Relaxed structures from a DFT study of Ir(CH2CHCH2) adsorbed on Al/Ir-terminated IrAl(110)

They can include metastable forms and reference structures, such as a clean host or a free molecule. Learned potentials proposed many of the starting structures, and made any amorphous part.

A slab (Al32C3H5Ir33), relaxed in rev-vdW-DF2 with the first 32 atoms held:
73
Lattice="10.4141 0 0 -3.4714 9.8185 0 0 0 25" pbc="T T F"
Ir 0.868 1.227 6
Al 3.471 1.227 6
Ir 6.075 1.227 6
Al 8.678 1.227 6
Al 0 3.682 6
Ir 2.603 3.682 6
Al 5.207 3.682 6
Ir 7.81 3.682 6
Ir -0.868 6.136 6
Al 1.736 6.136 6
Ir 4.339 6.136 6
Al 6.943 6.136 6
Al -1.736 8.591 6
Ir 0.868 8.591 6
Al 3.471 8.591 6
Ir 6.075 8.591 6
Al 0 0 8.126
Ir 2.603 0 8.126
Al 5.207 0 8.126
Ir 7.81 0 8.126
Ir -0.868 2.455 8.126
Al 1.736 2.455 8.126
Ir 4.339 2.455 8.126
Al 6.943 2.455 8.126
Al -1.736 4.909 8.126
Ir 0.868 4.909 8.126
Al 3.471 4.909 8.126
Ir 6.075 4.909 8.126
Ir -2.603 7.364 8.126
Al 0 7.364 8.126
Ir 2.603 7.364 8.126
Al 5.207 7.364 8.126
Ir 0.872 1.224 10.191
Ir 6.116 1.199 10.232
Al 0.026 3.692 10.246
Ir 2.631 3.663 10.199
Ir 7.822 3.687 10.19
Ir -0.863 6.134 10.192
Al 1.736 6.11 10.242
Ir 4.343 6.129 10.195
Al -1.744 8.579 10.249
Ir 0.872 8.579 10.196
Ir 6.038 8.615 10.225
Al 3.486 1.217 10.286
Al 8.684 1.232 10.322
Al 5.214 3.668 10.32
Al 6.946 6.143 10.257
Al 3.466 8.583 10.325
Ir 4.346 2.402 12.344
Ir -0.76 2.516 12.265
Ir 0.893 4.901 12.273
Ir 6.111 4.978 12.285
Ir 2.574 7.243 12.266
Ir 7.799 7.372 12.263
Ir -0.911 9.766 12.259
Al -0.003 0.014 12.44
Al 7.135 2.658 12.433
Al 1.796 2.454 12.517
Al 3.507 4.835 12.527
Al 5.19 7.362 12.451
Al 1.61 9.595 12.494
Ir 4.341 9.802 12.454
Al -1.685 4.969 12.562
Al -0.037 7.31 12.552
Ir 6.002 1.365 14.04
C 4.783 9.354 14.569
H 5.118 8.32 14.758
H 9.047 0.222 14.905
C 3.494 9.644 15.24
H 2.815 8.793 15.36
C 6.739 1.007 16.004
H 7.572 1.684 16.219
H 5.93 1.02 16.741

A slab (Al32C3H5Ir33), relaxed in rev-vdW-DF2 with the first 32 atoms held:
73
Lattice="10.4141 0 0 -3.4714 9.8185 0 0 0 25" pbc="T T F"
Ir 0.868 1.227 6
Al 3.471 1.227 6
Ir 6.075 1.227 6
Al 8.678 1.227 6
Al 0 3.682 6
Ir 2.603 3.682 6
Al 5.207 3.682 6
Ir 7.81 3.682 6
Ir -0.868 6.136 6
Al 1.736 6.136 6
Ir 4.339 6.136 6
Al 6.943 6.136 6
Al -1.736 8.591 6
Ir 0.868 8.591 6
Al 3.471 8.591 6
Ir 6.075 8.591 6
Al 0 0 8.126
Ir 2.603 0 8.126
Al 5.207 0 8.126
Ir 7.81 0 8.126
Ir -0.868 2.455 8.126
Al 1.736 2.455 8.126
Ir 4.339 2.455 8.126
Al 6.943 2.455 8.126
Al -1.736 4.909 8.126
Ir 0.868 4.909 8.126
Al 3.471 4.909 8.126
Ir 6.075 4.909 8.126
Ir -2.603 7.364 8.126
Al 0 7.364 8.126
Ir 2.603 7.364 8.126
Al 5.207 7.364 8.126
Ir 0.852 1.238 10.212
Ir 6.077 1.22 10.197
Ir 2.61 3.675 10.194
Ir 7.812 3.681 10.212
Ir -0.86 6.137 10.197
Ir 4.362 6.121 10.2
Ir 0.868 8.591 10.195
Ir 6.083 8.587 10.194
Al 3.468 1.226 10.271
Al 8.678 1.224 10.29
Al 0.003 3.683 10.29
Al 5.215 3.681 10.3
Al 1.755 6.143 10.251
Al 6.946 6.129 10.299
Al -1.735 8.595 10.271
Al 3.472 8.57 10.251
Ir -0.845 2.439 12.306
Ir 4.321 2.425 12.284
Ir 0.951 4.94 12.259
Ir -2.582 7.391 12.284
Ir 2.622 7.351 12.272
Ir 4.338 9.73 12.259
Ir -0.863 9.815 12.277
Ir 6.085 4.902 12.355
Al 6.909 2.277 12.478
Al 1.737 2.456 12.513
Al 3.52 4.909 12.525
Al -1.579 5 12.478
Al 5.224 7.318 12.525
Al 0.036 7.387 12.532
Al -3.472 9.817 12.513
Al 1.726 9.777 12.532
Ir 7.503 3.899 14.2
H 8.537 1.591 15.248
H -0.391 3.696 15.252
C 7.745 2.25 15.612
C -1.277 4.221 15.616
H 6.818 1.745 15.896
H -1.113 5.264 15.901
C 8.066 3.499 16.219
H 7.399 3.968 16.947

A slab (Al32C3H5Ir33), relaxed in rev-vdW-DF2 with the first 32 atoms held:
73
Lattice="10.4141 0 0 -3.4714 9.8185 0 0 0 25" pbc="T T F"
Ir 0.868 1.227 6
Al 3.471 1.227 6
Ir 6.075 1.227 6
Al 8.678 1.227 6
Al 0 3.682 6
Ir 2.603 3.682 6
Al 5.207 3.682 6
Ir 7.81 3.682 6
Ir -0.868 6.136 6
Al 1.736 6.136 6
Ir 4.339 6.136 6
Al 6.943 6.136 6
Al -1.736 8.591 6
Ir 0.868 8.591 6
Al 3.471 8.591 6
Ir 6.075 8.591 6
Al 0 0 8.126
Ir 2.603 0 8.126
Al 5.207 0 8.126
Ir 7.81 0 8.126
Ir -0.868 2.455 8.126
Al 1.736 2.455 8.126
Ir 4.339 2.455 8.126
Al 6.943 2.455 8.126
Al -1.736 4.909 8.126
Ir 0.868 4.909 8.126
Al 3.471 4.909 8.126
Ir 6.075 4.909 8.126
Ir -2.603 7.364 8.126
Al 0 7.364 8.126
Ir 2.603 7.364 8.126
Al 5.207 7.364 8.126
Ir 0.867 1.229 10.196
Ir 6.067 1.231 10.194
Al 8.678 1.254 10.247
Al -0.022 3.676 10.248
Ir 2.592 3.682 10.2
Ir 7.782 3.701 10.195
Ir -0.875 6.142 10.196
Ir 4.34 6.136 10.209
Ir 0.889 8.576 10.209
Ir 6.073 8.604 10.197
Al 3.468 1.218 10.259
Al 5.196 3.684 10.296
Al 1.737 6.135 10.304
Al 6.936 6.141 10.309
Al -1.727 8.597 10.265
Al 3.472 8.593 10.3
Ir 2.609 0.004 12.273
Ir 7.815 0.114 12.262
Ir 4.306 2.409 12.272
Ir 9.518 2.48 12.27
Ir 0.771 4.869 12.265
Ir 6.015 4.943 12.348
Ir -2.572 7.415 12.279
Ir 2.613 7.366 12.318
Al 0.027 0.067 12.539
Al 1.689 2.419 12.541
Al 6.91 2.534 12.514
Al 3.287 4.752 12.533
Al 8.596 4.915 12.506
Al 0.018 7.365 12.489
Al 5.288 7.605 12.492
Al 1.744 9.802 12.496
Ir 4.582 6.069 14.148
H 1.998 6.994 15.207
C 2.861 6.412 15.533
H 2.631 5.397 15.874
C 4.022 7.075 15.99
H 4.1 8.164 15.973
C 5.174 6.238 16.178
H 6.149 6.702 16.345
H 5.047 5.246 16.626

A slab (Al32C3H5Ir33), relaxed in rev-vdW-DF2 with the first 32 atoms held:
73
Lattice="10.4141 0 0 -3.4714 9.8185 0 0 0 25" pbc="T T F"
Ir 0.868 1.227 6
Al 3.471 1.227 6
Ir 6.075 1.227 6
Al 8.678 1.227 6
Al 0 3.682 6
Ir 2.603 3.682 6
Al 5.207 3.682 6
Ir 7.81 3.682 6
Ir -0.868 6.136 6
Al 1.736 6.136 6
Ir 4.339 6.136 6
Al 6.943 6.136 6
Al -1.736 8.591 6
Ir 0.868 8.591 6
Al 3.471 8.591 6
Ir 6.075 8.591 6
Al 0 0 8.126
Ir 2.603 0 8.126
Al 5.207 0 8.126
Ir 7.81 0 8.126
Ir -0.868 2.455 8.126
Al 1.736 2.455 8.126
Ir 4.339 2.455 8.126
Al 6.943 2.455 8.126
Al -1.736 4.909 8.126
Ir 0.868 4.909 8.126
Al 3.471 4.909 8.126
Ir 6.075 4.909 8.126
Ir -2.603 7.364 8.126
Al 0 7.364 8.126
Ir 2.603 7.364 8.126
Al 5.207 7.364 8.126
Ir 0.863 1.229 10.197
Al 3.47 1.209 10.239
Ir 6.075 1.232 10.191
Al 8.679 1.245 10.243
Ir 2.569 3.679 10.187
Ir 7.79 3.7 10.211
Ir -0.846 6.11 10.215
Ir 4.329 6.138 10.208
Ir 0.895 8.58 10.209
Ir 6.08 8.594 10.197
Al -0.017 3.684 10.303
Al 5.206 3.688 10.29
Al 1.728 6.139 10.321
Al 6.941 6.14 10.309
Al -1.721 8.589 10.262
Al 3.484 8.603 10.296
Ir 4.298 2.385 12.243
Ir 2.617 0.009 12.271
Ir 7.838 0.104 12.268
Ir 9.509 2.442 12.278
Ir 6.025 4.944 12.34
Ir -2.559 7.409 12.279
Ir 2.636 7.398 12.317
Al 3.346 4.72 12.369
Ir 0.812 4.95 12.422
Al 1.68 2.426 12.474
Al 6.897 2.511 12.512
Al 8.614 4.911 12.498
Al 0.02 7.403 12.472
Al 5.332 7.6 12.525
Al 1.767 9.808 12.502
Al 0.039 0.04 12.561
Ir 4.278 6.044 14.059
C 1.407 4.807 14.56
H 1.818 3.827 14.854
H 0.416 4.899 15.032
C 2.294 5.907 15.043
H 1.827 6.898 15.007
C 3.395 5.772 15.949
H 3.66 4.777 16.33
H 3.632 6.603 16.62

A slab (Al32C3H5Ir33), relaxed in rev-vdW-DF2 with the first 32 atoms held:
73
Lattice="10.4141 0 0 -3.4714 9.8185 0 0 0 25" pbc="T T F"
Ir 0.868 1.227 6
Al 3.471 1.227 6
Ir 6.075 1.227 6
Al 8.678 1.227 6
Al 0 3.682 6
Ir 2.603 3.682 6
Al 5.207 3.682 6
Ir 7.81 3.682 6
Ir -0.868 6.136 6
Al 1.736 6.136 6
Ir 4.339 6.136 6
Al 6.943 6.136 6
Al -1.736 8.591 6
Ir 0.868 8.591 6
Al 3.471 8.591 6
Ir 6.075 8.591 6
Al 0 0 8.126
Ir 2.603 0 8.126
Al 5.207 0 8.126
Ir 7.81 0 8.126
Ir -0.868 2.455 8.126
Al 1.736 2.455 8.126
Ir 4.339 2.455 8.126
Al 6.943 2.455 8.126
Al -1.736 4.909 8.126
Ir 0.868 4.909 8.126
Al 3.471 4.909 8.126
Ir 6.075 4.909 8.126
Ir -2.603 7.364 8.126
Al 0 7.364 8.126
Ir 2.603 7.364 8.126
Al 5.207 7.364 8.126
Ir 0.884 1.216 10.212
Ir 6.073 1.234 10.197
Ir 2.595 3.686 10.194
Ir 7.811 3.681 10.195
Ir -0.875 6.136 10.197
Ir 4.317 6.152 10.2
Ir 0.867 8.592 10.212
Ir 6.069 8.597 10.194
Al 3.472 1.23 10.291
Al 8.682 1.228 10.271
Al 0 3.678 10.271
Al 5.207 3.702 10.251
Al 1.732 6.143 10.299
Al 6.924 6.13 10.251
Al -1.738 8.59 10.291
Al 3.464 8.592 10.299
Ir 2.582 0.015 12.307
Ir 7.83 0.029 12.285
Ir 4.341 2.541 12.26
Ir 9.542 2.458 12.277
Ir 0.847 4.881 12.285
Ir 6.058 4.922 12.273
Ir 7.729 7.333 12.26
Ir 2.596 7.369 12.354
Al 5.241 0.177 12.478
Al 1.737 2.455 12.513
Al 6.954 2.495 12.532
Al 8.644 4.885 12.533
Al 3.456 4.954 12.525
Al -0.155 7.273 12.477
Al 5.16 7.364 12.525
Al 6.942 9.817 12.513
Ir 1.181 8.369 14.2
H 3.634 0.86 15.264
H -1.34 8.576 15.254
C 4.421 0.193 15.623
C -0.454 8.046 15.612
H 5.352 0.687 15.912
H -0.622 7.002 15.892
C 0.62 8.759 16.221
H 1.285 8.281 16.945
